Relaxed point defects in BiSb3Al4 (I-42m)

Each is one defect in a periodic cell, named by the atoms that it adds and removes. Nearby atoms may have rearranged, and its site needn't be the most stable one. Unless it was free, the lattice is the bulk crystal's, which may come from another functional.

One interstitial Sb atom (Al24Bi6Sb19, charge -2, atomic moments summing to 0.4 μB), loosely relaxed in r2SCAN+rVV10:
49
Lattice="3.1051 -9.3152 -6.1844 3.1051 9.3152 -6.1844 9.3152 -3.1051 6.1844" pbc="T T T"
Sb 9.321 0.031 -9.235
Sb 6.376 -3.03 -9.127
Al 5.163 1.049 -8.049
Al 4.682 -4.713 -7.82
Al 7.811 -1.445 -7.579
Sb 6.24 -6.225 -6.241
Bi 3.101 -3.161 -6.168
Sb 6.109 6.219 -6.212
Bi 15.437 -3.236 -6.08
Bi 9.309 -3.009 -6.016
Sb 6.315 -0.037 -5.999
Sb 12.321 0.001 -6.049
Al 4.404 4.57 -4.892
Al 4.742 -7.785 -4.706
Al 13.865 -5.072 -4.702
Al 7.717 -4.72 -4.587
Al 4.629 -1.537 -4.58
Al 7.765 1.606 -4.515
Al 10.948 -1.529 -4.382
Sb 6.038 3.184 -3.264
Sb 3.211 -6.258 -3.175
Sb 3.056 0.098 -3.17
Sb 9.362 -6.228 -3.089
Sb 12.522 -3.319 -3.147
Sb 6.169 -3.132 -3.062
Sb 9.239 6.269 -3.101
Sb 9.264 0.001 -2.989
Sb 12.392 3.119 -3.047
Al 7.412 4.88 -1.758
Al 1.557 -1.486 -1.598
Al 4.654 1.6 -1.638
Al 7.813 -7.765 -1.538
Al 4.583 -4.639 -1.525
Al 10.841 -4.627 -1.512
Al 7.72 -1.591 -1.504
Al 10.733 1.653 -1.523
Al 10.682 -10.927 -1.344
Bi 12.732 -0.413 -0.7
Sb 8.897 3.335 -0.319
Bi 6.228 -6.173 0.034
Sb 9.322 -3.056 0.029
Bi 6.177 0.05 0.019
Sb 10.957 1.352 1.055
Al 10.903 -1.364 1.406
Al 4.563 -1.551 1.538
Al 7.917 1.589 1.539
Al 10.812 -7.81 1.642
Al 7.793 -4.571 1.62
Sb 9.138 -0.169 3.282

One interstitial Sb atom (Al24Bi6Sb19, charge -4, atomic moments summing to 0.3 μB), relaxed in r2SCAN+rVV10:
49
Lattice="3.1051 -9.3152 -6.1844 3.1051 9.3152 -6.1844 9.3152 -3.1051 6.1844" pbc="T T T"
Bi 6.144 -0.209 -12.184
Sb 6.482 -2.977 -9.073
Al 5.083 1.134 -8.08
Al 4.7 -4.738 -7.978
Al 7.873 -1.396 -7.559
Sb 6.245 -6.203 -6.299
Sb 6.118 6.174 -6.199
Sb 6.293 0.002 -6.052
Bi 9.358 -3.003 -6.024
Sb 12.336 -0.024 -6.037
Al 4.309 4.574 -4.894
Al 4.765 -7.766 -4.733
Al 13.812 -5.166 -4.676
Al 7.735 -4.707 -4.624
Al 4.623 -1.532 -4.624
Al 7.755 1.604 -4.531
Al 10.941 -1.526 -4.348
Sb 5.975 3.159 -3.335
Sb 3.233 -6.235 -3.201
Sb 12.516 -3.34 -3.183
Sb 3.039 0.066 -3.164
Sb 6.255 -9.256 -3.067
Sb 9.397 -6.207 -3.12
Sb 6.188 -3.108 -3.092
Sb 9.21 6.254 -3.118
Sb 9.268 0.033 -2.976
Sb 12.377 3.078 -3.009
Al 7.343 4.861 -1.85
Al 4.665 1.578 -1.654
Al 7.883 -7.769 -1.566
Al 1.564 -1.524 -1.58
Al 4.617 -4.631 -1.543
Al 10.833 -4.589 -1.516
Al 7.73 -1.575 -1.503
Al 10.737 1.623 -1.398
Al 10.656 -11.066 -1.269
Bi 12.678 -0.41 -0.643
Sb 8.85 3.371 -0.425
Bi 12.435 -6.282 -0.063
Bi 6.262 -6.189 0.018
Bi 6.216 0.093 0.041
Sb 9.326 -3.039 0.053
Sb 10.854 1.431 1.282
Al 4.579 -1.54 1.509
Al 10.874 -1.316 1.489
Al 10.829 -7.786 1.625
Al 7.806 -4.575 1.644
Al 8.045 1.632 1.561
Sb 9.023 -0.269 3.373

One interstitial Bi atom (Al24Bi7Sb18, charge +1), loosely relaxed in r2SCAN+rVV10:
49
Lattice="3.1051 -9.3152 -6.1844 3.1051 9.3152 -6.1844 9.3152 -3.1051 6.1844" pbc="T T T"
Bi 6.199 0.005 -12.325
Sb 6.042 -3.255 -9.345
Sb 6.168 3.106 -9.204
Al 8.988 -2.769 -8.926
Bi 6.679 -0.489 -8.563
Al 4.603 -4.694 -7.602
Al 4.492 1.691 -7.604
Sb 6.231 -6.158 -6.141
Bi 9.035 -2.856 -6.095
Sb 12.413 -0.009 -6.109
Bi 9.281 3.131 -6.119
Sb 5.944 0.231 -5.853
Al 4.667 -7.651 -4.634
Al 13.843 -4.633 -4.588
Al 10.86 -1.513 -4.576
Al 4.812 4.706 -4.579
Al 7.749 -4.68 -4.54
Al 4.603 -1.574 -4.468
Al 7.767 1.585 -4.479
Sb 6.384 -9.208 -3.218
Sb 9.294 -6.21 -3.006
Sb 6.223 -3.105 -3.029
Sb 12.351 -3.057 -3.002
Sb 3.06 0.04 -3.017
Sb 9.335 0.019 -3.033
Sb 6.231 3.146 -2.965
Sb 12.388 3.118 -3.03
Sb 9.28 6.157 -2.971
Al 4.633 -4.635 -1.557
Al 10.801 -10.835 -1.506
Al 10.781 -4.595 -1.483
Al 1.549 -1.562 -1.534
Al 7.799 -1.551 -1.524
Al 4.61 1.596 -1.511
Al 10.739 1.688 -1.503
Al 7.798 -7.762 -1.426
Al 7.639 4.757 -1.31
Sb 3.132 -3.081 -0.035
Bi 6.241 0.042 0.034
Bi 12.354 -6.181 0.087
Sb 9.276 -3.067 0.083
Bi 12.286 0.181 0.125
Sb 9.206 3.149 0.08
Al 4.728 -1.66 1.538
Al 7.771 -4.62 1.644
Al 10.808 -1.546 1.637
Al 10.797 -7.786 1.652
Al 7.773 1.586 1.675
Sb 9.288 0.001 3.18

One interstitial Bi atom (Al24Bi7Sb18, charge -1), loosely relaxed in r2SCAN+rVV10:
49
Lattice="3.1051 -9.3152 -6.1844 3.1051 9.3152 -6.1844 9.3152 -3.1051 6.1844" pbc="T T T"
Sb 6.193 3.11 -9.25
Sb 6.27 -3.075 -9.201
Sb 9.232 0.026 -9.191
Al 4.715 1.507 -7.705
Al 4.829 -4.688 -7.632
Al 7.759 -1.537 -7.623
Bi 3.179 -3.139 -6.144
Bi 9.358 -3.148 -6.093
Sb 6.203 -0.02 -6.103
Bi 9.278 3.08 -6.141
Sb 6.267 -6.182 -6.035
Al 4.58 4.8 -4.744
Al 4.656 -7.728 -4.594
Al 14.07 -4.634 -4.552
Al 11.033 -1.539 -4.639
Al 7.78 -4.651 -4.47
Al 4.69 -1.535 -4.54
Al 7.714 1.503 -4.529
Sb 6.089 3.238 -3.258
Sb 3.013 -0.005 -3.159
Sb 12.481 -3.126 -3.061
Sb 9.39 -0.087 -3.137
Sb 12.392 3.101 -3.108
Sb 9.357 -6.244 -3.037
Sb 6.195 -3.091 -2.987
Sb 9.148 5.92 -2.837
Al 10.777 -10.847 -1.716
Al 4.364 1.748 -1.749
Al 1.505 -1.524 -1.593
Al 10.823 1.565 -1.577
Al 7.783 -7.779 -1.535
Al 10.933 -4.694 -1.534
Al 4.606 -4.641 -1.514
Al 7.78 -1.549 -1.485
Al 7.661 4.296 -1.329
Bi 6.766 1.033 -0.955
Sb 9.363 -9.315 -0.063
Sb 3.036 -3.046 -0.078
Bi 12.392 -12.345 -0.025
Sb 9.34 -3.194 -0.04
Bi 12.389 -0.026 -0.031
Sb 9.468 3.06 0.19
Bi 6.77 -1.032 1.206
Al 10.789 -1.595 1.518
Al 10.839 -7.789 1.568
Al 7.723 -4.608 1.608
Al 7.86 1.518 1.692
Al 4.355 -1.825 1.853
Sb 9.498 0.009 3.217

One interstitial Bi atom (Al24Bi7Sb18, charge -3), relaxed in r2SCAN+rVV10:
49
Lattice="3.1051 -9.3152 -6.1844 3.1051 9.3152 -6.1844 9.3152 -3.1051 6.1844" pbc="T T T"
Bi 6.153 -0.175 -12.178
Sb 6.458 -2.935 -9.074
Al 5.114 1.182 -8.078
Al 4.692 -4.739 -7.947
Al 7.896 -1.359 -7.56
Bi 3.417 2.701 -6.747
Sb 6.252 -6.199 -6.284
Bi 3.144 -3.148 -6.228
Sb 6.149 6.226 -6.192
Sb 6.304 0.026 -6.058
Bi 9.348 -3.005 -6.039
Sb 12.33 0.011 -6.016
Al 4.405 4.615 -4.842
Al 4.778 -7.752 -4.722
Al 13.832 -5.07 -4.625
Al 7.737 -4.7 -4.614
Al 4.652 -1.507 -4.62
Al 7.765 1.614 -4.529
Al 10.918 -1.507 -4.374
Sb 6.044 3.194 -3.278
Sb 3.262 -6.208 -3.204
Sb 6.276 -9.223 -3.061
Sb 9.411 -6.175 -3.102
Sb 12.518 -3.268 -3.147
Sb 6.199 -3.094 -3.081
Sb 3.077 0.076 -3.138
Sb 9.268 0.037 -2.967
Sb 12.402 3.104 -3.012
Al 7.441 4.873 -1.8
Al 1.57 -1.496 -1.569
Al 4.686 1.612 -1.643
Al 7.889 -7.736 -1.546
Al 4.624 -4.608 -1.533
Al 10.863 -4.572 -1.498
Al 7.735 -1.565 -1.487
Al 10.799 1.599 -1.421
Al 10.627 -11.053 -1.223
Sb 8.935 3.36 -0.373
Bi 6.259 -6.17 0.026
Bi 6.221 0.103 0.036
Sb 9.319 -3.048 0.06
Bi 10.847 1.372 1.343
Al 4.599 -1.506 1.524
Al 10.854 -1.394 1.535
Al 10.852 -7.762 1.624
Al 7.992 1.607 1.592
Al 7.802 -4.578 1.652
Sb 6.13 -3.029 3.07
Sb 9.008 -0.287 3.42

One interstitial Bi atom (Al24Bi7Sb18, charge +2, atomic moments summing to 0.5 μB), loosely relaxed in r2SCAN+rVV10:
49
Lattice="3.1051 -9.3152 -6.1844 3.1051 9.3152 -6.1844 9.3152 -3.1051 6.1844" pbc="T T T"
Bi 6.2 0.024 -12.337
Sb 6.098 -3.253 -9.336
Sb 6.19 3.092 -9.186
Al 8.917 -2.697 -8.88
Bi 6.635 -0.421 -8.593
Al 4.617 -4.695 -7.603
Al 4.465 1.717 -7.594
Sb 6.235 -6.161 -6.141
Bi 9.006 -2.81 -6.087
Sb 12.419 0.001 -6.105
Bi 9.283 3.128 -6.109
Sb 5.924 0.249 -5.859
Al 4.686 -7.662 -4.643
Al 13.869 -4.652 -4.619
Al 10.901 -1.524 -4.577
Al 4.784 4.622 -4.635
Al 7.75 -4.694 -4.546
Al 4.618 -1.587 -4.481
Al 7.775 1.571 -4.485
Sb 6.389 -9.239 -3.189
Sb 9.296 -6.211 -3.005
Sb 6.23 -3.112 -3.029
Sb 12.376 -3.091 -2.992
Sb 3.076 0.014 -3.015
Sb 9.33 -0.011 -3.029
Sb 6.233 3.143 -2.969
Sb 12.408 3.105 -3.024
Sb 9.29 6.172 -2.974
Al 10.801 -10.804 -1.512
Al 4.642 -4.63 -1.531
Al 10.78 -4.607 -1.471
Al 1.545 -1.559 -1.522
Al 7.791 -1.568 -1.512
Al 4.599 1.598 -1.519
Al 10.706 1.711 -1.531
Al 7.803 -7.753 -1.414
Al 7.621 4.793 -1.339
Sb 3.114 -3.082 0.001
Bi 6.253 0.071 0.024
Bi 12.365 -6.188 0.084
Sb 9.271 -3.08 0.088
Bi 12.208 0.168 0.117
Sb 9.176 3.175 0.065
Al 4.767 -1.653 1.514
Al 10.82 -7.8 1.654
Al 7.783 -4.637 1.651
Al 10.799 -1.585 1.66
Al 7.782 1.596 1.684
Sb 9.308 0.008 3.174

One interstitial Bi atom (Al24Bi7Sb18, charge -4, atomic moments summing to 0.3 μB), loosely relaxed in r2SCAN+rVV10:
49
Lattice="3.1051 -9.3152 -6.1844 3.1051 9.3152 -6.1844 9.3152 -3.1051 6.1844" pbc="T T T"
Bi 6.169 -0.18 -12.161
Sb 6.515 -2.965 -9.054
Al 5.121 1.171 -8.076
Al 4.706 -4.737 -7.954
Al 7.902 -1.365 -7.555
Sb 6.269 -6.183 -6.287
Sb 6.149 6.208 -6.188
Bi 9.374 -2.988 -6.023
Sb 6.311 0.02 -6.046
Sb 12.33 -0.004 -6.006
Al 4.388 4.601 -4.873
Al 4.79 -7.737 -4.719
Al 13.84 -5.095 -4.63
Al 7.753 -4.68 -4.616
Al 4.642 -1.52 -4.623
Al 7.77 1.621 -4.524
Al 10.928 -1.51 -4.332
Sb 6.013 3.178 -3.307
Sb 3.258 -6.199 -3.198
Sb 12.53 -3.285 -3.159
Sb 6.28 -9.223 -3.057
Sb 9.402 -6.173 -3.099
Sb 6.206 -3.086 -3.088
Sb 3.068 0.062 -3.14
Sb 9.221 6.269 -3.108
Sb 9.266 0.054 -2.966
Sb 12.399 3.103 -3.004
Al 7.389 4.865 -1.821
Al 1.574 -1.506 -1.558
Al 4.678 1.605 -1.648
Al 7.903 -7.747 -1.546
Al 4.639 -4.604 -1.533
Al 10.861 -4.565 -1.508
Al 7.743 -1.558 -1.491
Al 10.768 1.63 -1.416
Al 10.631 -11.073 -1.219
Bi 12.709 -0.396 -0.604
Sb 8.895 3.385 -0.387
Bi 12.446 -6.268 -0.057
Bi 6.272 -6.172 0.026
Bi 6.217 0.105 0.041
Sb 9.326 -3.04 0.052
Bi 10.85 1.399 1.348
Al 4.597 -1.514 1.53
Al 10.854 -1.38 1.539
Al 10.84 -7.766 1.633
Al 7.995 1.633 1.591
Al 7.812 -4.562 1.657
Sb 8.989 -0.281 3.423

Bi in place of one Al atom (Al47Bi13Sb36, charge +2), relaxed in r2SCAN+rVV10:
96
Lattice="-9.3152 -9.3152 -6.1844 9.3152 -9.3152 -6.1844 6.2101 -6.2101 12.3688" pbc="T T T"
Bi 1.544 -17.075 -10.851
Sb -0.142 -15.399 -9.131
Al 1.572 -13.894 -7.692
Bi -3.118 -15.499 -6.164
Sb -0.015 -12.406 -6.167
Sb 6.195 -12.429 -6.201
Bi -3.077 -9.306 -6.171
Bi 3.09 -9.311 -6.177
Bi 3.101 -15.526 -6.15
Al -4.634 -10.936 -4.659
Al 4.678 -20.13 -4.616
Al 1.508 -17.102 -4.585
Al -1.515 -13.944 -4.603
Al 4.684 -13.928 -4.586
Al 1.526 -10.89 -4.604
Al -1.495 -7.727 -4.609
Al 4.657 -7.731 -4.613
Al 7.665 -10.954 -4.542
Sb 3.099 -18.627 -3.081
Sb -0.009 -15.521 -3.071
Sb 6.21 -15.525 -3.087
Sb -3.096 -12.423 -3.074
Sb 3.095 -12.412 -3.076
Sb 9.32 -12.435 -3.088
Sb 0.007 -9.31 -3.087
Sb 6.182 -9.305 -3.083
Sb -3.087 -6.208 -3.096
Sb 3.093 -6.207 -3.087
Sb -6.088 -9.443 -2.954
Al 4.561 -23.176 -1.639
Al 4.618 -17.039 -1.571
Al 1.578 -14.001 -1.562
Al 7.778 -14.003 -1.557
Al -1.571 -10.83 -1.574
Al 1.584 -7.792 -1.565
Al -1.567 -4.632 -1.557
Al 4.621 -4.635 -1.576
Al 10.786 -10.881 -1.51
Al 4.611 -10.841 -1.546
Al 7.736 -7.843 -1.503
Al -4.583 -7.732 -1.516
Bi 6.218 -18.608 0.009
Sb -3.106 -15.52 -0.009
Sb 3.102 -15.523 0.002
Sb 9.312 -15.521 -0.002
Bi -6.186 -12.427 0.01
Bi 0.001 -12.411 -0.006
Bi 6.207 -12.415 0.005
Sb -3.092 -9.324 0.004
Sb 3.099 -9.307 0.008
Sb 9.309 -9.316 0.035
Bi 0.01 -6.211 0.002
Sb 3.107 -3.119 0.013
Al 4.581 -20.159 1.523
Al -1.578 -13.997 1.537
Al 1.584 -17.054 1.55
Al 7.79 -17.023 1.574
Al 4.632 -14.009 1.56
Al 10.819 -13.992 1.563
Al 1.579 -10.837 1.558
Al 7.773 -10.848 1.59
Al -1.584 -7.774 1.563
Al 4.622 -7.799 1.574
Al 1.583 -4.642 1.571
Sb 3.093 -18.618 3.11
Sb 9.308 -18.613 3.09
Sb 0.003 -15.511 3.071
Sb 6.207 -15.515 3.099
Sb 12.405 -15.533 3.076
Sb -3.09 -12.414 3.067
Sb 3.121 -12.405 3.074
Sb 9.31 -12.422 3.1
Sb 0.018 -9.292 3.072
Sb 6.201 -9.313 3.099
Sb 3.11 -6.208 3.091
Al -1.449 -17.173 4.545
Al 4.698 -17.106 4.609
Al 10.882 -17.087 4.629
Al 1.588 -13.989 4.566
Al 7.731 -13.942 4.619
Al 4.699 -10.906 4.617
Al 10.882 -10.891 4.613
Al -1.563 -10.831 4.563
Al 1.519 -7.714 4.612
Al 7.724 -7.736 4.616
Al 4.686 -4.692 4.608
Sb 0.148 -12.274 6.048
Sb 6.215 -12.42 6.185
Sb 12.395 -12.421 6.197
Bi 3.119 -9.298 6.155
Bi 9.309 -9.31 6.181
Al 7.743 -10.903 7.739
Al 4.692 -7.721 7.739
Al 1.582 -10.834 7.8
Sb 6.197 -9.326 9.257
Bi 6.017 -6.397 12.172

Sb in place of one Al atom (Al47Bi12Sb37, charge +2), relaxed in r2SCAN+rVV10:
96
Lattice="-9.3152 -9.3152 -6.1844 9.3152 -9.3152 -6.1844 6.2101 -6.2101 12.3688" pbc="T T T"
Sb 1.551 -17.07 -10.838
Sb -0.1 -15.442 -9.176
Al 1.574 -13.909 -7.709
Bi -3.113 -15.512 -6.172
Bi 3.101 -15.525 -6.151
Sb -0.012 -12.419 -6.179
Sb 6.203 -12.42 -6.193
Bi -3.078 -9.312 -6.179
Bi 3.09 -9.316 -6.181
Al -4.649 -10.928 -4.667
Al 4.675 -20.131 -4.624
Al 1.51 -17.105 -4.592
Al -1.522 -13.944 -4.609
Al 4.688 -13.929 -4.595
Al 1.522 -10.9 -4.612
Al -1.5 -7.728 -4.613
Al 4.66 -7.736 -4.616
Al 7.676 -10.945 -4.539
Sb 3.099 -18.629 -3.085
Sb -0.011 -15.522 -3.08
Sb 6.206 -15.526 -3.091
Sb -3.106 -12.419 -3.082
Sb 3.093 -12.419 -3.084
Sb 9.313 -12.444 -3.085
Sb 0 -9.319 -3.091
Sb 6.176 -9.313 -3.082
Sb -3.082 -6.205 -3.092
Sb 3.094 -6.212 -3.089
Sb -6.13 -9.405 -2.994
Al 4.572 -23.18 -1.624
Al 4.613 -17.036 -1.575
Al 1.576 -14.005 -1.565
Al 7.773 -14.011 -1.554
Al -1.579 -10.835 -1.572
Al 1.579 -7.799 -1.569
Al -1.568 -4.626 -1.553
Al 4.627 -4.641 -1.58
Al 10.782 -10.877 -1.523
Al 4.607 -10.849 -1.55
Al 7.744 -7.847 -1.52
Al -4.596 -7.729 -1.53
Bi 6.208 -18.602 0.003
Sb 3.101 -15.522 0.002
Sb 9.315 -15.524 -0.001
Bi -6.195 -12.424 0.001
Bi -0.002 -12.416 -0.004
Bi 6.202 -12.42 0.006
Sb -3.103 -9.318 -0.006
Sb 3.097 -9.313 0.004
Sb 9.309 -9.317 0.028
Bi 0.001 -6.22 0
Sb 3.107 -3.126 0.005
Al 4.591 -20.173 1.516
Al 1.587 -17.059 1.547
Al -1.586 -14.001 1.542
Al 7.789 -17.026 1.572
Al 4.623 -14.005 1.566
Al 10.824 -13.992 1.562
Al 7.775 -10.85 1.582
Al 1.575 -10.839 1.562
Al -1.59 -7.784 1.567
Al 4.622 -7.802 1.57
Al 1.577 -4.646 1.567
Sb 3.1 -18.628 3.102
Sb 9.309 -18.608 3.096
Sb 0.004 -15.521 3.065
Sb 6.206 -15.517 3.096
Sb 12.413 -15.526 3.083
Sb -3.101 -12.413 3.066
Sb 3.104 -12.411 3.088
Sb 9.31 -12.423 3.096
Sb 0.004 -9.308 3.085
Sb 6.203 -9.316 3.095
Sb 3.106 -6.211 3.091
Al -1.453 -17.159 4.559
Al 4.697 -17.111 4.606
Al 10.892 -17.088 4.628
Al 1.566 -13.996 4.578
Al 7.73 -13.941 4.618
Al -1.575 -10.85 4.58
Al 4.691 -10.903 4.615
Al 10.878 -10.889 4.61
Al 1.515 -7.723 4.611
Al 7.722 -7.736 4.615
Al 4.684 -4.693 4.609
Sb 0.1 -12.321 6.095
Sb 6.211 -12.417 6.183
Sb 12.391 -12.418 6.191
Bi 3.104 -9.312 6.165
Bi 9.305 -9.313 6.183
Sb 6.202 -6.213 6.18
Al 7.737 -10.9 7.746
Al 4.682 -7.73 7.745
Al 1.564 -10.85 7.807
Sb 6.2 -9.318 9.269
Bi 6.064 -6.351 12.226
